Relaxed structures from a DFT study of Ni on Se's site in free-standing monolayer 1T-PtSe2

They can include metastable forms and reference structures, such as a clean host or a free molecule. Learned potentials proposed many of the starting structures, and made any amorphous part.

A slab (NiPt25Se49, charge -2, net moment 2 μB), relaxed in rev-vdW-DF2:
75
Lattice="18.5935 0 0 -9.2967 16.1024 0 0 0 19" pbc="T T F"
Se 3.892 4.394 8.097
Se 14.704 4.392 8.098
Se 9.297 13.754 8.097
Se 1.842 1.082 8.192
Se 5.584 1.083 8.212
Se 9.297 1.091 8.237
Se 13.01 1.083 8.212
Se 16.752 1.082 8.192
Se 0.001 4.274 8.192
Se 7.454 4.301 8.243
Se 11.141 4.301 8.243
Se -1.87 7.514 8.212
Se 1.871 7.515 8.212
Se 5.593 7.525 8.243
Se 13.001 7.524 8.243
Se -3.734 10.726 8.237
Se 0 10.733 8.21
Se 3.734 10.726 8.238
Se 7.436 10.718 8.244
Se 11.158 10.718 8.244
Se -5.584 13.946 8.213
Se 5.583 13.945 8.213
Se -1.861 13.956 8.21
Se 1.861 13.957 8.21
Se 9.297 7.515 8.257
Pt 0 0.007 9.484
Pt 3.709 0.006 9.517
Pt 7.433 0.002 9.543
Pt 11.161 0.002 9.543
Pt 14.885 0.006 9.517
Pt -1.852 3.216 9.485
Pt 1.853 3.216 9.485
Pt 5.577 3.224 9.542
Pt 13.018 3.223 9.543
Pt 0 6.429 9.516
Pt 3.721 6.439 9.542
Pt 14.874 6.438 9.542
Pt -1.859 9.656 9.543
Pt 1.859 9.657 9.543
Pt -3.722 12.885 9.543
Pt 0 12.882 9.537
Pt 3.722 12.885 9.543
Pt 7.44 12.882 9.544
Pt 11.153 12.882 9.544
Pt 9.297 3.218 9.582
Pt 7.438 6.441 9.575
Pt 11.156 6.441 9.575
Pt -5.576 9.662 9.582
Pt 5.576 9.663 9.582
Pt 9.297 9.661 9.576
Ni 0.002 2.144 10.671
Se 3.677 2.16 10.819
Se 14.917 2.159 10.819
Se -1.848 5.325 10.819
Se 1.849 5.326 10.819
Se -7.469 15.061 10.819
Se 7.47 15.06 10.819
Se 7.41 2.124 10.902
Se 11.184 2.124 10.902
Se 5.565 5.36 10.874
Se 9.297 5.361 10.903
Se 13.029 5.36 10.875
Se -3.685 8.575 10.901
Se 0 8.577 10.861
Se 3.685 8.576 10.901
Se 7.432 8.591 10.903
Se 11.162 8.591 10.903
Se -5.572 11.844 10.902
Se -1.857 11.81 10.865
Se 1.856 11.81 10.865
Se 5.571 11.844 10.903
Se 9.297 11.824 10.876
Se -3.727 15.034 10.861
Se 0 15.026 10.865
Se 3.727 15.034 10.861
